Relaxed surfaces of RuIr4 (I4/m)

Miller indices refer to the conventional cell with roughly a = 6.1 Å, c = 3.9 Å. A slab's termination, or an adsorbate's site, needn't be the most stable one. Unless it was free, the lattice is the bulk crystal's, which may come from another functional.

A (301) slab (20 Ir and 5 Ru atoms), relaxed in RPBE:
25
Lattice="6.1245 0 0 3.0623 6.5639 0 0 0 23.0763" pbc="T T F"
Ir 3.589 2.283 7.379
Ir 7.921 4.21 7.719
Ru 6.144 6.27 8.043
Ir 1.239 1.708 8.341
Ir 5.487 3.721 8.597
Ir 3.688 5.708 8.99
Ir 4.925 1.123 9.341
Ru 3.06 3.143 9.762
Ir 7.362 5.17 10.122
Ir 2.431 0.558 10.464
Ir 6.725 2.57 10.84
Ir 4.872 4.556 11.189
Ru 0 0 11.538
Ir 4.314 2.008 11.887
Ir 2.462 3.994 12.236
Ir 6.756 6.006 12.612
Ir 1.825 1.394 12.955
Ru 6.127 3.421 13.314
Ir 4.261 5.441 13.735
Ir 5.499 0.856 14.087
Ir 3.699 2.843 14.479
Ir 7.948 4.856 14.735
Ru 3.043 0.294 15.033
Ir 1.266 2.354 15.358
Ir 5.598 4.281 15.697

A (301) slab with H added as an adsorbate (1 H, 20 Ir and 5 Ru atoms), relaxed in RPBE with the first 15 atoms held:
26
Lattice="6.1245 0 0 3.0623 6.5639 0 0 0 23.0763" pbc="T T F"
Ir 3.589 2.283 6.129
Ir 7.921 4.21 6.469
Ru 6.144 6.27 6.793
Ir 1.239 1.708 7.091
Ir 5.487 3.721 7.347
Ir 3.688 5.708 7.74
Ir 4.925 1.123 8.091
Ru 3.06 3.143 8.512
Ir 7.362 5.17 8.872
Ir 2.431 0.558 9.214
Ir 6.725 2.57 9.59
Ir 4.872 4.556 9.939
Ru 0 0 10.288
Ir 4.314 2.008 10.637
Ir 2.462 3.994 10.986
Ir 6.756 6.003 11.364
Ir 1.823 1.39 11.718
Ru 6.126 3.417 12.079
Ir 4.268 5.435 12.507
Ir 5.496 0.845 12.824
Ir 3.699 2.837 13.19
Ir 7.953 4.856 13.486
Ru 3.043 0.293 13.788
Ir 1.285 2.342 14.138
Ir 5.607 4.286 14.459
H 6.287 2.93 15.434

A (301) slab with H added as an adsorbate (1 H, 20 Ir and 5 Ru atoms), relaxed in RPBE with the first 15 atoms held:
26
Lattice="6.1245 0 0 3.0623 6.5639 0 0 0 23.0763" pbc="T T F"
Ir 3.589 2.283 6.129
Ir 7.921 4.21 6.469
Ru 6.144 6.27 6.793
Ir 1.239 1.708 7.091
Ir 5.487 3.721 7.347
Ir 3.688 5.708 7.74
Ir 4.925 1.123 8.091
Ru 3.06 3.143 8.512
Ir 7.362 5.17 8.872
Ir 2.431 0.558 9.214
Ir 6.725 2.57 9.59
Ir 4.872 4.556 9.939
Ru 0 0 10.288
Ir 4.314 2.008 10.637
Ir 2.462 3.994 10.986
Ir 6.756 6.004 11.357
Ir 1.831 1.396 11.716
Ru 6.116 3.423 12.066
Ir 4.264 5.437 12.489
Ir 5.503 0.857 12.82
Ir 3.704 2.849 13.208
Ir 7.942 4.864 13.483
Ru 3.05 0.301 13.814
Ir 1.267 2.351 14.148
Ir 5.605 4.27 14.451
H 1.79 0.955 15.041

A (301) slab with H added as an adsorbate (1 H, 20 Ir and 5 Ru atoms), relaxed in RPBE with the first 15 atoms held:
26
Lattice="6.1245 0 0 3.0623 6.5639 0 0 0 23.0763" pbc="T T F"
Ir 3.589 2.283 6.129
Ir 7.921 4.21 6.469
Ru 6.144 6.27 6.793
Ir 1.239 1.708 7.091
Ir 5.487 3.721 7.347
Ir 3.688 5.708 7.74
Ir 4.925 1.123 8.091
Ru 3.06 3.143 8.512
Ir 7.362 5.17 8.872
Ir 2.431 0.558 9.214
Ir 6.725 2.57 9.59
Ir 4.872 4.556 9.939
Ru 0 0 10.288
Ir 4.314 2.008 10.637
Ir 2.462 3.994 10.986
Ir 6.759 6.007 11.365
Ir 1.828 1.385 11.709
Ru 6.117 3.425 12.074
Ir 4.267 5.436 12.485
Ir 5.505 0.859 12.825
Ir 3.697 2.839 13.216
Ir 7.949 4.853 13.491
Ru 3.054 0.279 13.786
Ir 1.277 2.353 14.121
Ir 5.581 4.306 14.454
H 6.743 1.787 15.473
